Relaxed structures: P63/mcm Sc5Si3(0001) on I4/mmm WSi2(110)

1 cell of Sc5Si3(0001) on 3 of WSi2(110), with [2-1-10] along [001]; the film is strained by −0.4% and −1.1% in the plane and +0.5% along its normal. The learned potential PET-MAD placed the film on the substrate, for up to three pairs of terminations. DFT then relaxed up to 6 Å on each side of the interface, with the rest of the substrate held and the rest of the film rigid, and the same atoms of each slab alone.

The interface (20 Sc, 48 Si and 18 W atoms), relaxed in r2SCAN+rVV10:
86
Lattice="-6.7392 3.917 0 -0.0454 -7.834 0 0 0 38.4" pbc="T T F"
Si -1.142 -7.191 7.345
Si -5.687 -4.552 7.346
Si -1.179 -4.552 7.346
Si -3.374 -3.274 7.345
Si -3.411 -0.635 7.346
Si -5.605 0.643 7.345
W -3.412 -5.875 7.504
W -5.643 -1.958 7.504
W -1.135 -1.958 7.504
Si -2.292 -6.527 9.629
Si -4.537 -5.221 9.628
Si -4.523 -2.61 9.629
Si -0.015 -2.61 9.629
Si -6.768 -1.304 9.628
Si -2.26 -1.304 9.628
W -6.783 -3.915 9.703
W -2.275 -3.915 9.703
W -4.507 0.002 9.703
Si -1.162 -4.565 11.906
Si -3.392 -3.269 11.906
W -5.646 -1.958 11.906
W -1.138 -1.958 11.906
Si -3.393 -0.648 11.906
Si -5.623 0.648 11.906
Si -1.115 0.648 11.906
W -3.37 1.958 11.906
Si -5.624 3.269 11.906
Si -4.492 2.608 14.147
W -6.78 -3.918 14.16
W -2.275 -3.919 14.163
Si -4.527 -2.604 14.177
Si -0.023 -2.61 14.187
Si -6.765 -1.303 14.163
Si -2.254 -1.313 14.175
W -4.508 -0.002 14.172
Si -2.254 1.309 14.166
W -3.415 -5.87 16.385
Si -3.376 -3.276 16.437
W -1.139 -1.976 16.431
W -5.647 -1.941 16.426
Si -1.114 0.641 16.393
Si -5.605 3.255 16.444
Si -1.144 -4.565 16.496
Si -3.388 -0.656 16.483
Si -5.629 0.651 16.492
Si -4.501 -2.627 18.543
Si -2.27 1.282 18.482
W -0.009 -0.008 18.576
W -2.301 -3.93 18.727
W -4.499 0.001 18.734
Si -4.526 -5.229 18.806
Si -2.241 -1.318 18.831
Si -6.739 1.35 18.772
Si -6.762 -1.402 18.876
Si -0.08 -1.049 20.912
Sc -1.795 -6.75 20.985
Sc -5.219 -2.814 21.059
Sc -0.098 -3.868 21.15
Si -2.797 -4.285 21.257
Si -4.145 -0.369 21.286
Sc -2.246 -1.922 22.324
Sc -4.676 2.022 22.319
Si -2.784 0.438 23.743
Sc -1.757 -4.877 23.839
Si -4.173 -3.475 23.795
Sc -0.132 -7.729 23.852
Sc -5.204 -0.954 23.857
Si -0.102 -2.735 23.965
Sc -2.387 -1.88 25.294
Sc -4.539 2.022 25.294
Sc -1.771 -6.77 26.726
Sc -0.107 -3.906 26.727
Sc -5.221 -2.85 26.73
Si -2.766 -4.276 26.781
Si -0.089 -1.061 26.78
Si -4.192 -0.361 26.783
Sc -2.348 -1.902 28.236
Sc -4.578 2.021 28.236
Sc -0.125 -7.729 29.506
Sc -1.756 -4.863 29.501
Sc -5.197 -0.941 29.509
Si -4.145 -3.473 29.778
Si -0.097 -2.671 29.775
Si -2.793 0.447 29.774
Sc -2.351 -1.894 31.129
Sc -4.581 2.02 31.128

The strained slab of P63/mcm Sc5Si3(0001) alone (20 Sc and 12 Si atoms), relaxed in r2SCAN+rVV10:
32
Lattice="-6.7392 3.917 0 -0.0454 -7.834 0 0 0 23.04" pbc="T T F"
Si -2.7 -4.317 6.489
Sc -0.109 -3.792 6.484
Sc -5.123 -2.909 6.491
Si -0.089 -0.979 6.476
Si -4.263 -0.404 6.472
Sc -1.828 1.006 6.486
Sc -2.349 -1.896 7.671
Sc -4.582 2.012 7.671
Sc -5.206 -0.95 9.25
Sc -0.127 -7.723 9.25
Sc -1.751 -4.868 9.251
Si -4.183 -3.455 9.255
Si -0.101 -2.713 9.258
Si -2.761 0.465 9.26
Sc -2.352 -1.902 10.711
Sc -4.581 2.018 10.711
Sc -1.773 -6.771 12.131
Sc -0.109 -3.907 12.132
Sc -5.223 -2.851 12.135
Si -2.768 -4.277 12.187
Si -0.091 -1.062 12.185
Si -4.194 -0.362 12.188
Sc -2.35 -1.903 13.641
Sc -4.58 2.02 13.641
Sc -0.126 -7.73 14.911
Sc -1.758 -4.864 14.906
Sc -5.198 -0.942 14.915
Si -4.146 -3.474 15.183
Si -0.099 -2.672 15.181
Si -2.794 0.446 15.179
Sc -2.353 -1.895 16.534
Sc -4.582 2.019 16.534

The interface (20 Sc, 48 Si and 18 W atoms), relaxed in r2SCAN+rVV10:
86
Lattice="-6.7392 3.917 0 -0.0454 -7.834 0 0 0 36" pbc="T T F"
Si -1.142 -7.191 6.505
Si -5.687 -4.552 6.505
Si -1.179 -4.552 6.505
Si -3.374 -3.274 6.505
Si -3.411 -0.635 6.505
Si -5.605 0.643 6.505
W -3.412 -5.875 6.664
W -5.643 -1.958 6.664
W -1.135 -1.958 6.664
Si -2.292 -6.527 8.788
Si -4.537 -5.221 8.787
Si -4.523 -2.61 8.788
Si -0.015 -2.61 8.788
Si -6.768 -1.304 8.787
Si -2.26 -1.304 8.787
W -6.783 -3.915 8.862
W -2.275 -3.915 8.862
W -4.507 0.002 8.862
Si -1.162 -4.565 11.066
Si -3.392 -3.269 11.066
W -5.646 -1.958 11.066
W -1.138 -1.958 11.066
Si -3.393 -0.648 11.066
Si -5.623 0.648 11.066
Si -1.115 0.648 11.066
W -3.37 1.958 11.066
Si -5.624 3.269 11.066
W -2.283 -3.911 13.325
Si -4.525 -2.623 13.305
Si -6.761 -1.317 13.319
Si -2.253 -1.311 13.32
W -4.514 -0.003 13.328
Si -6.747 1.31 13.293
Si -4.488 2.608 13.35
Si -2.26 1.311 13.35
W -6.737 3.912 13.35
Si -1.217 -4.542 15.508
W -1.106 -1.983 15.548
Si -3.433 -0.625 15.53
W -3.398 -5.884 15.605
W -5.617 -1.988 15.557
Si -1.122 0.641 15.642
Si -5.62 0.678 15.647
Si -3.418 -3.301 15.7
Si -5.601 3.251 15.705
Si -0.16 -5.264 17.454
Si -2.249 -1.298 17.488
W -4.57 0.03 17.821
W -0.039 0.003 17.942
W -2.313 -3.9 17.956
Si -4.609 -2.562 18.04
Si -0.062 -2.607 17.987
Si -2.329 1.329 18.056
Si -4.566 2.619 18.422
Sc -6.611 -1.099 19.765
Sc -2.795 -1.106 19.754
Si -0.662 0.363 20.71
Si -1.963 -3.548 20.77
Sc -6.261 1.772 20.811
Sc -3.072 1.775 20.826
Sc -4.696 -3.351 20.883
Si -4.683 -0.515 21.545
Sc -0.4 -5.135 22.456
Sc -2.22 -1.205 22.454
Si -4.686 -1.965 23.684
Sc -6.326 -4.161 23.907
Sc -3.067 -4.154 23.898
Si -0.591 -2.753 23.952
Sc -4.669 0.842 23.963
Si -2.003 1.164 23.951
Sc -0.2 -5.119 25.374
Sc -2.424 -1.199 25.374
Si -0.616 -7.49 26.825
Sc -3.054 -6.074 26.797
Si -2.037 -3.577 26.824
Sc -4.693 -3.189 26.795
Si -4.676 -0.361 26.816
Sc -6.325 1.758 26.797
Sc -0.193 -5.117 28.373
Sc -2.43 -1.2 28.372
Si -2.147 -6.603 29.538
Si -0.49 -2.683 29.541
Si -4.684 -2.153 29.547
Sc -6.457 -4.098 29.582
Sc -2.928 -4.095 29.59
Sc -4.667 0.67 29.584

The strained slab of P63/mcm Sc5Si3(0001) alone (20 Sc and 12 Si atoms), relaxed in r2SCAN+rVV10:
32
Lattice="-6.7392 3.917 0 -0.0454 -7.834 0 0 0 23.04" pbc="T T F"
Sc -0.196 -5.148 6.472
Sc -2.434 -1.235 6.472
Si -2.029 -3.601 7.778
Si -4.683 -0.41 7.782
Si -0.593 0.318 7.773
Sc -4.7 -3.168 8.127
Sc -6.382 1.696 8.126
Sc -2.97 1.7 8.131
Sc -0.206 -5.148 9.356
Sc -2.434 -1.23 9.356
Si -0.599 -2.775 10.835
Si -4.694 -2.062 10.836
Si -2.008 1.14 10.835
Sc -3.057 -4.196 10.891
Sc -4.675 0.776 10.89
Sc -6.301 3.636 10.888
Sc -0.207 -5.151 12.317
Sc -2.431 -1.231 12.317
Sc -4.7 -3.221 13.738
Sc -6.333 1.726 13.739
Sc -3.016 1.728 13.74
Si -2.044 -3.609 13.767
Si -4.683 -0.393 13.759
Si -0.578 0.311 13.768
Sc -0.2 -5.149 15.316
Sc -2.437 -1.232 15.315
Sc -2.935 -4.127 16.533
Si -0.497 -2.715 16.484
Si -4.691 -2.185 16.49
Sc -4.674 0.638 16.527
Si -2.108 1.199 16.481
Sc -6.419 3.704 16.525

The interface (20 Sc, 48 Si and 18 W atoms), relaxed in r2SCAN+rVV10:
86
Lattice="-6.7392 3.917 0 -0.0454 -7.834 0 0 0 38.4" pbc="T T F"
Si -1.142 -7.191 7.165
Si -5.687 -4.552 7.166
Si -1.179 -4.552 7.166
Si -3.374 -3.274 7.165
Si -3.411 -0.635 7.166
Si -5.605 0.643 7.165
W -3.412 -5.875 7.324
W -5.643 -1.958 7.324
W -1.135 -1.958 7.324
Si -2.292 -6.527 9.449
Si -4.537 -5.221 9.447
Si -4.523 -2.61 9.449
Si -0.015 -2.61 9.449
Si -6.768 -1.304 9.447
Si -2.26 -1.304 9.447
W -6.783 -3.915 9.522
W -2.275 -3.915 9.522
W -4.507 0.002 9.522
Si -1.162 -4.565 11.726
Si -3.392 -3.269 11.726
W -5.646 -1.958 11.726
W -1.138 -1.958 11.726
Si -3.393 -0.648 11.726
Si -5.623 0.648 11.726
Si -1.115 0.648 11.726
W -3.37 1.958 11.726
Si -5.624 3.269 11.726
Si -6.744 1.302 13.944
Si -2.3 -6.516 14.012
Si -4.53 -5.223 14.001
W -6.782 -3.916 14.004
W -2.277 -3.92 14.003
Si -4.536 -2.617 13.995
Si -6.767 -1.313 13.993
Si -2.254 -1.31 13.957
W -4.514 0.002 13.974
Si -3.468 -0.604 16.142
W -1.086 -1.988 16.152
Si -1.152 -7.162 16.293
W -3.407 -5.877 16.287
Si -5.643 -4.575 16.332
Si -1.161 -4.579 16.308
Si -3.402 -3.296 16.307
W -5.646 -1.964 16.268
Si -5.626 0.659 16.307
Si -2.278 -1.258 18.002
Si -4.55 -2.573 18.523
Si -0.087 -2.594 18.502
W -4.552 0.019 18.541
W -0.025 0.006 18.536
Si -2.303 -6.49 18.637
Si -0.038 -5.23 18.592
W -2.302 -3.872 18.581
Si -4.537 2.629 18.921
Sc -2.488 -1.182 20.249
Si -0.666 -7.435 21.22
Sc -4.734 -3.253 21.153
Sc -6.303 1.77 21.165
Sc -3.087 1.775 21.242
Si -2.005 -3.59 21.291
Si -4.753 -0.415 21.316
Sc -0.226 -5.137 22.646
Sc -2.431 -1.217 22.81
Sc -3.082 -4.176 24.138
Sc -4.691 0.811 24.145
Sc -6.304 3.655 24.139
Si -2.062 -6.658 24.195
Si -0.607 -2.767 24.194
Si -4.727 -2.034 24.186
Sc -0.22 -5.128 25.636
Sc -2.446 -1.21 25.637
Sc -4.719 -3.208 27.045
Sc -6.339 1.747 27.048
Si -2.076 -3.571 27.08
Si -4.673 -0.365 27.08
Si -0.597 0.31 27.083
Sc -3.036 1.757 27.051
Sc -0.216 -5.124 28.466
Sc -2.449 -1.21 28.661
Sc -3.051 -4.123 29.794
Sc -4.655 0.753 29.795
Sc -6.367 3.651 29.785
Si -2.03 -6.59 29.979
Si -0.559 -2.822 29.992
Si -4.793 -2.056 29.991
Sc -0.223 -5.123 31.335

The strained slab of P63/mcm Sc5Si3(0001) alone (20 Sc and 12 Si atoms), relaxed in r2SCAN+rVV10:
32
Lattice="-6.7392 3.917 0 -0.0454 -7.834 0 0 0 25.6" pbc="T T F"
Sc -2.459 -1.208 7.074
Si -2.116 -3.532 8.393
Si -4.636 -0.359 8.406
Si -0.628 0.258 8.403
Sc -3.025 -6.09 8.639
Sc -4.753 -3.146 8.633
Sc -6.393 1.691 8.635
Sc -0.231 -5.128 9.77
Sc -2.458 -1.214 9.943
Si -2.067 -6.656 11.337
Si -0.612 -2.774 11.338
Si -4.74 -2.044 11.335
Sc -3.077 -4.167 11.373
Sc -4.694 0.788 11.373
Sc -6.335 3.654 11.37
Sc -0.231 -5.131 12.807
Sc -2.458 -1.214 12.808
Sc -4.73 -3.212 14.216
Sc -6.35 1.744 14.218
Sc -3.047 1.754 14.222
Si -2.087 -3.574 14.251
Si -4.684 -0.368 14.251
Si -0.608 0.307 14.254
Sc -0.227 -5.128 15.637
Sc -2.46 -1.214 15.832
Sc -3.062 -4.126 16.964
Sc -4.666 0.75 16.966
Sc -6.378 3.647 16.956
Si -2.041 -6.593 17.15
Si -0.57 -2.826 17.163
Si -4.804 -2.06 17.162
Sc -0.234 -5.127 18.506
